Relaxed crystal structures

ErScCuZn (P4/nmm), relaxed in r2SCAN:
{"group": "P4/nmm", "origin": 2, "cell": {"a": 4.765, "c": 6.752}, "sites": [["Er", "2a", 0.75, 0.25, 0], ["Sc", "2b", 0.75, 0.25, 0.5], ["Cu", "2c", 0.25, 0.25, 0.2773], ["Zn", "2c", 0.25, 0.25, 0.7279]]}

ScPdCuGa (F-43m), relaxed in r2SCAN:
{"group": "F-43m", "cell": {"a": 6.254}, "sites": [["Sc", "4a", 0, 0, 0], ["Ga", "4b", 0.5, 0.5, 0.5], ["Cu", "4c", 0.25, 0.25, 0.25], ["Pd", "4d", 0.75, 0.75, 0.75]]}

Cu2AuZn (P4/nmm), relaxed in r2SCAN:
{"group": "P4/nmm", "origin": 2, "cell": {"a": 4.294, "c": 5.846}, "sites": [["Au", "2a", 0.75, 0.25, 0], ["Cu", "2b", 0.75, 0.25, 0.5], ["Cu", "2c", 0.25, 0.25, 0.2785], ["Zn", "2c", 0.25, 0.25, 0.724]]}

Cu2AuZn (P4/nmm), relaxed in r2SCAN:
{"group": "P4/nmm", "origin": 2, "cell": {"a": 4.344, "c": 5.768}, "sites": [["Zn", "2a", 0.75, 0.25, 0], ["Cu", "2b", 0.75, 0.25, 0.5], ["Cu", "2c", 0.25, 0.25, 0.2612], ["Au", "2c", 0.25, 0.25, 0.7491]]}

MgPdCuAu (I-4m2), relaxed in r2SCAN:
{"group": "I-4m2", "cell": {"a": 4.555, "c": 5.778}, "sites": [["Mg", "2a", 0, 0, 0], ["Cu", "2b", 0, 0, 0.5], ["Pd", "2c", 0, 0.5, 0.25], ["Au", "2d", 0, 0.5, 0.75]]}

PdCuAuZn (P4/nmm), relaxed in r2SCAN:
{"group": "P4/nmm", "origin": 2, "cell": {"a": 4.483, "c": 5.69}, "sites": [["Au", "2a", 0.75, 0.25, 0], ["Pd", "2b", 0.75, 0.25, 0.5], ["Cu", "2c", 0.25, 0.25, 0.2534], ["Zn", "2c", 0.25, 0.25, 0.7328]]}

PdPtCuGa (P4/nmm), relaxed in r2SCAN:
{"group": "P4/nmm", "origin": 2, "cell": {"a": 4.408, "c": 5.704}, "sites": [["Pt", "2a", 0.75, 0.25, 0], ["Pd", "2b", 0.75, 0.25, 0.5], ["Cu", "2c", 0.25, 0.25, 0.2516], ["Ga", "2c", 0.25, 0.25, 0.7515]]}

Cu2AuAl (P4/nmm), relaxed in r2SCAN:
{"group": "P4/nmm", "origin": 2, "cell": {"a": 4.314, "c": 5.838}, "sites": [["Au", "2a", 0.75, 0.25, 0], ["Cu", "2b", 0.75, 0.25, 0.5], ["Cu", "2c", 0.25, 0.25, 0.2843], ["Al", "2c", 0.25, 0.25, 0.7313]]}

Cu2AuGa (P4/nmm), relaxed in r2SCAN:
{"group": "P4/nmm", "origin": 2, "cell": {"a": 4.286, "c": 6}, "sites": [["Au", "2a", 0.75, 0.25, 0], ["Cu", "2b", 0.75, 0.25, 0.5], ["Cu", "2c", 0.25, 0.25, 0.2808], ["Ga", "2c", 0.25, 0.25, 0.721]]}

ErScCuZn (P4/nmm), relaxed in PBEsol:
{"group": "P4/nmm", "origin": 2, "cell": {"a": 4.722, "c": 6.697}, "sites": [["Cu", "2a", 0.75, 0.25, 0], ["Zn", "2b", 0.75, 0.25, 0.5], ["Er", "2c", 0.25, 0.25, 0.2419], ["Sc", "2c", 0.25, 0.25, 0.76]]}

ScMgPdCu (P4/nmm), relaxed in PBEsol:
{"group": "P4/nmm", "origin": 2, "cell": {"a": 4.551, "c": 6.3}, "sites": [["Sc", "2a", 0.75, 0.25, 0], ["Mg", "2b", 0.75, 0.25, 0.5], ["Cu", "2c", 0.25, 0.25, 0.2552], ["Pd", "2c", 0.25, 0.25, 0.7552]]}

ScZrCuZn (P4/nmm), relaxed in PBEsol:
{"group": "P4/nmm", "origin": 2, "cell": {"a": 4.551, "c": 6.672}, "sites": [["Zr", "2a", 0.75, 0.25, 0], ["Sc", "2b", 0.75, 0.25, 0.5], ["Cu", "2c", 0.25, 0.25, 0.2618], ["Zn", "2c", 0.25, 0.25, 0.7451]]}

ScMgPdCu (P4/nmm), relaxed in r2SCAN:
{"group": "P4/nmm", "origin": 2, "cell": {"a": 4.549, "c": 6.421}, "sites": [["Sc", "2a", 0.75, 0.25, 0], ["Mg", "2b", 0.75, 0.25, 0.5], ["Cu", "2c", 0.25, 0.25, 0.2576], ["Pd", "2c", 0.25, 0.25, 0.7524]]}
